Relaxed structures from a DFT study of ZrCl4 adsorbed on hydroxylated β-Ga2O3(010), with 5.8 terminal OH and 5.8 bridging OH per nm²

They can include metastable forms and reference structures, such as a clean host or a free molecule. Learned potentials proposed many of the starting structures, and made any amorphous part.

A slab (Ga48H32O88), relaxed in r2SCAN+rVV10 with the first 64 atoms held:
168
Lattice="11.595 0 0 -2.9132 11.8541 0 0 0 29" pbc="T T F"
H 0.086 2.013 5
H 5.877 2.017 5.003
H 3.481 5.823 5.08
H 9.279 5.826 5.08
H 0.776 6.104 5.14
H 6.575 6.106 5.142
H 3.143 9.469 5.338
H 8.938 9.467 5.337
O 2.661 6.245 5.365
O 8.458 6.245 5.366
O -0.102 5.953 5.536
O 5.697 5.956 5.538
O 2.764 10.25 5.752
O 8.56 10.249 5.751
O -0.211 1.915 5.909
O 5.583 1.913 5.912
H -0.789 7.461 6.334
H 5.008 7.463 6.335
H 4.661 0.448 6.402
H 10.461 0.448 6.402
H -1.98 11.414 6.382
H 3.818 11.414 6.382
H 4.384 3.201 6.571
H 10.173 3.206 6.567
Ga 0.117 4.928 7.009
Ga 5.914 4.929 7.009
Ga 2.827 6.977 6.999
Ga 8.624 6.977 7
O 1.466 0.061 7.066
O 7.263 0.061 7.067
O -1.32 7.886 7.054
O 4.476 7.888 7.054
O 1.3 11.826 7.138
O 7.098 11.827 7.137
O 1.547 3.789 7.156
O 7.344 3.789 7.156
O 4.306 3.982 7.152
O 10.102 3.982 7.155
O 1.374 8.075 7.207
O 7.172 8.075 7.207
Ga 1.709 9.922 7.244
Ga 7.506 9.922 7.244
Ga 1.116 1.959 7.26
Ga 6.912 1.959 7.261
Ga 2.921 4.041 8.534
Ga 8.717 4.042 8.535
Ga 4.236 1.048 8.644
Ga 10.034 1.049 8.644
O 2.686 2.036 8.598
O 8.483 2.036 8.598
O 0.06 5.902 8.586
O 5.857 5.903 8.587
O 2.857 5.961 8.554
O 8.654 5.961 8.554
Ga -0.029 7.827 8.558
Ga 5.768 7.827 8.558
O 0.17 9.835 8.603
O 5.967 9.835 8.604
Ga -1.381 10.825 8.586
Ga 4.416 10.825 8.587
O 2.834 9.941 8.747
O 8.632 9.941 8.747
O 0.025 1.931 8.768
O 5.823 1.93 8.769
O -1.29 7.883 10.04
O 4.509 7.871 10.044
O 1.544 3.85 10.14
O 7.336 3.854 10.131
O 4.146 3.985 10.067
O 9.945 3.982 10.051
Ga -0.032 4.834 10.068
Ga 5.757 4.848 10.082
Ga 2.901 6.993 10.078
Ga 8.698 7.009 10.065
O 1.333 8.007 10.134
O 7.127 8.009 10.138
O 4.279 0.044 10.184
O 10.07 0.051 10.188
Ga 1.332 1.877 10.219
Ga 7.122 1.876 10.215
Ga 1.55 9.986 10.208
Ga 7.343 9.993 10.212
O -1.4 11.817 10.154
O 4.391 11.821 10.152
O 2.776 2.063 11.646
Ga 2.994 4.043 11.604
Ga 8.77 4.058 11.558
O 0.046 5.897 11.571
O 5.828 5.886 11.601
O 2.816 5.96 11.603
O 8.603 5.97 11.586
Ga -0.116 7.812 11.561
Ga 5.682 7.81 11.57
O 0.093 9.796 11.641
O 5.893 9.8 11.635
Ga 4.346 1.062 11.723
Ga 10.15 1.072 11.727
O 0.172 1.928 11.743
O 5.952 1.95 11.74
O 8.569 2.071 11.657
O 2.712 9.923 11.734
O 8.505 9.938 11.739
Ga -1.478 10.804 11.7
Ga 4.321 10.799 11.693
O 10.072 4.036 13.007
O -1.411 7.837 13.015
O 4.4 7.863 13.015
O 4.252 4 13.1
Ga 0.082 4.895 13.095
Ga 5.833 4.873 13.138
Ga 2.812 6.98 13.136
Ga 8.591 6.978 13.117
O 1.241 7.947 13.149
O 4.292 0.02 13.236
O 10.069 0.043 13.248
Ga 1.42 1.875 13.249
Ga 7.206 1.902 13.223
O 1.621 3.902 13.202
O 7.425 3.924 13.175
O 7.054 7.979 13.164
Ga 1.442 9.951 13.217
Ga 7.244 9.973 13.229
O 4.372 11.833 13.224
O -1.439 11.807 13.25
Ga 8.991 3.985 14.51
Ga -0.3 7.849 14.527
Ga 5.475 7.882 14.544
O 0.024 1.959 14.647
O 2.802 2.092 14.559
O 8.568 2.155 14.625
Ga 3.111 3.997 14.624
O 2.914 5.939 14.646
O 0.106 5.959 14.618
O 5.936 5.969 14.639
O 0.045 9.689 14.589
O 5.835 9.733 14.579
O 5.87 2.002 14.689
O 8.575 5.911 14.701
O 2.745 9.881 14.726
O 8.537 9.909 14.749
Ga 4.252 1.031 14.794
Ga 10.006 1.028 14.816
Ga -1.397 10.806 14.808
Ga 4.378 10.822 14.775
H 6.848 5.895 14.985
H 0 2.724 15.247
H -0.342 5.473 15.35
H 3.402 6.393 15.384
H 9.154 6.436 15.358
H 2.199 10.288 15.439
H 6.412 1.791 15.469
H 8 10.322 15.467
O 10.287 4.063 15.869
O -1.428 7.506 15.976
O 4.476 7.6 16.054
O 4.462 0.003 16.273
O 4.42 11.764 16.319
O 7.282 11.851 16.285
O 3.595 4.057 16.363
H -1.842 8.282 16.366
H 4.07 8.39 16.422
O -1.209 11.529 16.443
H 0.904 0.123 16.739
H 0.668 11.708 16.665
H 6.415 11.717 16.701
H 3.544 11.76 16.735
H 3.437 3.214 16.797
H 9.981 4.069 16.78
